Relaxed structures from a DFT study of these cases:
- Ag on Co's site in CoSi (P213)
- Ag on Si's site in CoSi (P213)

They can include metastable forms and reference structures, such as a clean host or a free molecule. Learned potentials proposed many of the starting structures, and made any amorphous part.

A periodic cell (AgCo107Si108), relaxed in r2SCAN:
216
Lattice="13.1487 0 0 0 13.1487 0 0 0 13.1487" pbc="T T T"
Co 5.05 0.64 0.629
Co 9.381 0.644 0.629
Co 5.03 5.03 0.64
Co 9.405 5.023 0.637
Co 0.629 5.05 0.64
Co 0.629 9.381 0.644
Co 5.025 9.403 0.637
Co 9.399 9.4 0.638
Ag 0.663 0.663 0.663
Si 5.903 2.889 0.683
Si 10.272 2.885 0.674
Si 1.585 3.027 0.689
Si 1.508 7.259 0.687
Si 5.895 7.262 0.684
Si 10.27 7.258 0.684
Si 1.535 11.502 0.715
Si 5.894 11.637 0.682
Si 10.256 11.638 0.676
Si 7.259 0.687 1.508
Si 11.502 0.715 1.535
Si 2.893 5.096 1.524
Si 7.264 5.072 1.506
Si 11.637 5.073 1.506
Si 2.891 9.43 1.511
Si 7.259 9.449 1.506
Si 11.632 9.443 1.508
Co 12.497 11.593 1.535
Si 3.027 0.689 1.585
Co 8.129 2.835 1.551
Co 12.533 2.827 1.569
Co 3.768 2.859 1.557
Co 3.751 7.22 1.553
Co 8.128 7.214 1.553
Co 12.505 7.213 1.556
Co 3.753 11.587 1.557
Co 8.121 11.593 1.552
Co 10.321 3.743 2.826
Co 5.942 3.75 2.835
Co 1.551 8.129 2.835
Co 5.937 8.127 2.832
Co 10.315 8.124 2.832
Co 1.569 12.533 2.827
Co 5.936 12.511 2.831
Co 10.3 12.493 2.842
Si 5.096 1.524 2.893
Si 9.43 1.511 2.891
Co 1.557 3.768 2.859
Si 0.683 5.903 2.889
Si 5.076 5.896 2.882
Si 9.45 5.889 2.877
Si 0.674 10.272 2.885
Si 5.073 10.269 2.879
Si 9.445 10.265 2.876
Si 0.689 1.585 3.027
Si 3.709 3.709 3.709
Si 8.082 3.702 3.7
Si 12.451 3.719 3.71
Co 7.216 5.936 3.746
Co 11.592 5.938 3.745
Si 3.7 8.082 3.702
Si 8.08 8.079 3.698
Si 12.459 8.082 3.7
Co 2.826 10.321 3.743
Co 7.212 10.316 3.745
Co 11.593 10.319 3.742
Si 3.71 12.451 3.719
Si 8.076 12.458 3.702
Si 12.466 12.466 3.686
Co 2.859 1.557 3.768
Co 7.22 1.553 3.751
Co 11.587 1.557 3.753
Co 2.835 5.942 3.75
Co 5.03 0.64 5.03
Co 9.403 0.637 5.025
Co 0.64 5.03 5.03
Co 5.027 5.027 5.027
Co 9.406 5.022 5.022
Co 0.637 9.405 5.023
Co 5.022 9.406 5.022
Co 9.404 9.403 5.021
Co 0.64 0.629 5.05
Si 1.524 2.893 5.096
Si 5.896 2.882 5.076
Si 10.269 2.879 5.073
Si 1.506 7.264 5.072
Si 5.891 7.262 5.07
Si 10.27 7.26 5.069
Si 1.506 11.637 5.073
Si 5.892 11.64 5.073
Si 10.27 11.638 5.071
Si 2.889 0.683 5.903
Si 7.262 0.684 5.895
Si 11.637 0.682 5.894
Co 3.75 2.835 5.942
Co 8.127 2.832 5.937
Co 12.511 2.831 5.936
Si 2.882 5.076 5.896
Si 7.262 5.07 5.891
Si 11.64 5.073 5.892
Co 3.746 7.216 5.936
Co 8.127 7.214 5.935
Co 12.508 7.214 5.935
Si 2.877 9.45 5.889
Si 7.26 9.449 5.889
Si 11.64 9.449 5.887
Co 3.745 11.592 5.938
Co 8.125 11.594 5.936
Co 12.508 11.593 5.931
Co 5.936 3.746 7.216
Co 10.316 3.745 7.212
Co 1.553 3.751 7.22
Co 1.553 8.128 7.214
Co 5.935 8.127 7.214
Co 10.316 8.125 7.211
Co 1.556 12.505 7.213
Co 5.935 12.508 7.214
Co 10.313 12.507 7.21
Si 0.687 1.508 7.259
Si 5.072 1.506 7.264
Si 9.449 1.506 7.259
Si 0.684 5.895 7.262
Si 5.07 5.891 7.262
Si 9.449 5.889 7.26
Si 0.684 10.27 7.258
Si 5.069 10.27 7.26
Si 9.447 10.267 7.256
Co 2.835 1.551 8.129
Co 7.214 1.553 8.128
Co 11.593 1.552 8.121
Si 3.702 3.7 8.082
Si 8.079 3.698 8.08
Si 12.458 3.702 8.076
Co 2.832 5.937 8.127
Co 7.214 5.935 8.127
Co 11.594 5.936 8.125
Si 3.698 8.08 8.079
Si 8.078 8.078 8.078
Si 12.461 8.079 8.077
Co 2.832 10.315 8.124
Co 7.211 10.316 8.125
Co 11.592 10.313 8.12
Si 3.7 12.459 8.082
Si 8.077 12.461 8.079
Si 12.458 12.457 8.069
Co 0.644 0.629 9.381
Co 5.023 0.637 9.405
Co 9.4 0.638 9.399
Si 1.511 2.891 9.43
Si 5.889 2.877 9.45
Si 10.265 2.876 9.445
Co 0.637 5.025 9.403
Co 5.022 5.022 9.406
Co 9.403 5.021 9.404
Si 1.506 7.259 9.449
Si 5.889 7.26 9.449
Si 10.267 7.256 9.447
Co 0.638 9.399 9.4
Co 5.021 9.404 9.403
Co 9.401 9.401 9.401
Si 1.508 11.632 9.443
Si 5.887 11.64 9.449
Si 10.261 11.636 9.437
Si 2.885 0.674 10.272
Si 7.258 0.684 10.27
Si 11.638 0.676 10.256
Co 3.743 2.826 10.321
Co 8.124 2.832 10.315
Co 12.493 2.842 10.3
Si 2.879 5.073 10.269
Si 7.26 5.069 10.27
Si 11.638 5.071 10.27
Co 3.745 7.212 10.316
Co 8.125 7.211 10.316
Co 12.507 7.21 10.313
Si 2.876 9.445 10.265
Si 7.256 9.447 10.267
Si 11.636 9.437 10.261
Co 3.742 11.593 10.319
Co 8.12 11.592 10.313
Co 12.505 11.577 10.292
Si 0.715 1.535 11.502
Si 5.073 1.506 11.637
Si 9.443 1.508 11.632
Co 5.938 3.745 11.592
Co 10.319 3.742 11.593
Co 1.557 3.753 11.587
Si 0.682 5.894 11.637
Si 5.073 5.892 11.64
Si 9.449 5.887 11.64
Co 1.552 8.121 11.593
Co 5.936 8.125 11.594
Co 10.313 8.12 11.592
Si 0.676 10.256 11.638
Si 5.071 10.27 11.638
Si 9.437 10.261 11.636
Co 1.535 12.497 11.593
Co 5.931 12.508 11.593
Co 10.292 12.505 11.577
Si 12.401 12.401 12.401
Co 11.593 1.535 12.497
Co 2.827 1.569 12.533
Co 7.213 1.556 12.505
Si 3.719 3.71 12.451
Si 8.082 3.7 12.459
Si 12.466 3.686 12.466
Co 2.831 5.936 12.511
Co 7.214 5.935 12.508
Co 11.593 5.931 12.508
Si 3.702 8.076 12.458
Si 8.079 8.077 12.461
Si 12.457 8.069 12.458
Co 2.842 10.3 12.493
Co 7.21 10.313 12.507
Co 11.577 10.292 12.505
Si 3.686 12.466 12.466
Si 8.069 12.458 12.457

A periodic cell (AgCo108Si107, net moment 2.2 μB), relaxed in r2SCAN:
216
Lattice="13.1487 0 0 0 13.1487 0 0 0 13.1487" pbc="T T T"
Co 0.621 0.621 0.621
Co 5.022 0.619 0.613
Co 9.394 0.636 0.633
Co 0.613 5.022 0.619
Co 5.024 5.021 0.643
Co 9.407 5.023 0.633
Co 0.633 9.394 0.636
Co 5.02 9.396 0.641
Co 9.403 9.406 0.638
Si 1.491 2.866 0.661
Si 5.893 2.872 0.674
Si 10.27 2.877 0.677
Si 1.501 7.245 0.687
Si 5.887 7.254 0.695
Si 10.273 7.262 0.684
Si 1.497 11.631 0.676
Si 5.888 11.639 0.689
Si 10.266 11.641 0.683
Co 3.735 2.762 1.38
Si 2.866 0.661 1.491
Si 7.245 0.687 1.501
Si 11.631 0.676 1.497
Co 12.481 2.812 1.521
Si 2.87 5.019 1.534
Si 7.282 5.095 1.492
Si 11.638 5.068 1.502
Si 2.878 9.451 1.505
Si 7.26 9.455 1.508
Si 11.64 9.45 1.505
Co 3.743 11.582 1.548
Co 12.501 11.589 1.547
Co 8.141 2.809 1.552
Co 3.743 7.196 1.572
Co 8.135 7.224 1.555
Co 12.503 7.215 1.553
Co 8.124 11.597 1.555
Co 1.38 3.735 2.762
Co 10.318 3.75 2.828
Co 6.071 3.764 2.78
Co 1.552 8.141 2.809
Co 5.942 8.135 2.829
Co 10.318 8.135 2.829
Co 1.521 12.481 2.812
Co 5.929 12.523 2.831
Co 10.31 12.51 2.828
Si 0.661 1.491 2.866
Si 5.019 1.534 2.87
Si 9.451 1.505 2.878
Si 0.674 5.893 2.872
Si 5.072 5.87 2.913
Si 9.455 5.895 2.88
Si 0.677 10.27 2.877
Si 5.073 10.277 2.877
Si 9.447 10.276 2.878
Co 2.762 1.38 3.735
Co 11.582 1.548 3.743
Co 7.196 1.572 3.743
Ag 3.686 3.686 3.686
Si 8.112 3.698 3.711
Si 12.444 3.696 3.696
Co 11.59 5.945 3.748
Si 3.711 8.112 3.698
Si 8.084 8.091 3.7
Si 12.46 8.084 3.698
Co 2.828 10.318 3.75
Co 7.213 10.327 3.747
Co 11.588 10.318 3.746
Si 3.696 12.444 3.696
Si 8.071 12.472 3.696
Si 12.45 12.458 3.693
Co 7.235 5.955 3.753
Co 2.78 6.071 3.764
Co 0.619 0.613 5.022
Co 5.021 0.643 5.024
Co 9.396 0.641 5.02
Si 1.534 2.87 5.019
Co 0.643 5.024 5.021
Co 9.415 5.027 5.033
Co 0.633 9.407 5.023
Co 5.033 9.415 5.027
Co 9.406 9.41 5.023
Si 5.87 2.913 5.072
Si 10.277 2.877 5.073
Co 5.117 5.117 5.117
Si 1.492 7.282 5.095
Si 5.909 7.283 5.084
Si 10.276 7.268 5.071
Si 1.502 11.638 5.068
Si 10.268 11.647 5.069
Si 5.889 11.652 5.069
Si 2.872 0.674 5.893
Si 7.254 0.695 5.887
Si 11.639 0.689 5.888
Co 8.135 2.829 5.942
Co 12.523 2.831 5.929
Si 2.913 5.072 5.87
Si 7.283 5.084 5.909
Si 11.652 5.069 5.889
Co 8.146 7.228 5.946
Co 12.508 7.217 5.942
Si 2.88 9.455 5.895
Si 7.266 9.461 5.894
Si 11.641 9.455 5.891
Co 3.748 11.59 5.945
Co 8.128 11.602 5.938
Co 12.505 11.593 5.939
Co 3.753 7.235 5.955
Co 3.764 2.78 6.071
Si 0.687 1.501 7.245
Co 1.572 3.743 7.196
Co 10.327 3.747 7.213
Co 5.955 3.753 7.235
Co 1.555 8.135 7.224
Co 5.946 8.146 7.228
Co 10.324 8.134 7.218
Co 1.553 12.503 7.215
Co 5.942 12.508 7.217
Co 10.319 12.514 7.212
Si 5.095 1.492 7.282
Si 9.455 1.508 7.26
Si 0.695 5.887 7.254
Si 5.084 5.909 7.283
Si 9.461 5.894 7.266
Si 0.684 10.273 7.262
Si 5.071 10.276 7.268
Si 9.453 10.276 7.262
Co 2.809 1.552 8.141
Co 7.224 1.555 8.135
Co 11.597 1.555 8.124
Si 3.698 3.711 8.112
Si 8.091 3.7 8.084
Si 12.472 3.696 8.071
Co 2.829 5.942 8.135
Co 7.228 5.946 8.146
Co 11.602 5.938 8.128
Si 3.7 8.084 8.091
Si 8.087 8.087 8.087
Si 12.465 8.081 8.084
Co 2.829 10.318 8.135
Co 7.218 10.324 8.134
Co 11.595 10.32 8.13
Si 3.698 12.46 8.084
Si 8.084 12.465 8.081
Si 12.461 12.463 8.077
Co 0.636 0.633 9.394
Co 5.023 0.633 9.407
Co 9.406 0.638 9.403
Si 10.276 2.878 9.447
Co 0.641 5.02 9.396
Co 5.027 5.033 9.415
Co 9.41 5.023 9.406
Co 0.638 9.403 9.406
Co 5.023 9.406 9.41
Co 9.407 9.407 9.407
Si 1.505 2.878 9.451
Si 5.895 2.88 9.455
Si 1.508 7.26 9.455
Si 5.894 7.266 9.461
Si 10.276 7.262 9.453
Si 1.505 11.64 9.45
Si 5.891 11.641 9.455
Si 10.272 11.644 9.451
Si 2.877 0.677 10.27
Si 7.262 0.684 10.273
Si 11.641 0.683 10.266
Co 3.75 2.828 10.318
Co 8.135 2.829 10.318
Co 12.51 2.828 10.31
Si 2.877 5.073 10.277
Si 7.268 5.071 10.276
Si 11.647 5.069 10.268
Co 3.747 7.213 10.327
Co 8.134 7.218 10.324
Co 12.514 7.212 10.319
Si 2.878 9.447 10.276
Si 7.262 9.453 10.276
Si 11.644 9.451 10.272
Co 3.746 11.588 10.318
Co 8.13 11.595 10.32
Co 12.509 11.593 10.315
Si 0.676 1.497 11.631
Si 5.068 1.502 11.638
Si 9.45 1.505 11.64
Co 1.548 3.743 11.582
Co 5.945 3.748 11.59
Co 10.318 3.746 11.588
Si 0.689 5.888 11.639
Si 9.455 5.891 11.641
Co 1.555 8.124 11.597
Co 5.938 8.128 11.602
Co 10.32 8.13 11.595
Si 0.683 10.266 11.641
Si 5.069 10.268 11.647
Si 9.451 10.272 11.644
Co 1.547 12.501 11.589
Co 5.939 12.505 11.593
Co 10.315 12.509 11.593
Si 5.069 5.889 11.652
Si 3.696 3.696 12.444
Si 12.458 3.693 12.45
Co 2.812 1.521 12.481
Co 11.589 1.547 12.501
Co 7.215 1.553 12.503
Si 8.084 3.698 12.46
Co 2.831 5.929 12.523
Co 7.217 5.942 12.508
Co 11.593 5.939 12.505
Si 3.696 8.071 12.472
Si 8.081 8.084 12.465
Si 12.463 8.077 12.461
Co 2.828 10.31 12.51
Co 7.212 10.319 12.514
Co 11.593 10.315 12.509
Si 3.693 12.45 12.458
Si 8.077 12.461 12.463
Si 12.455 12.455 12.455
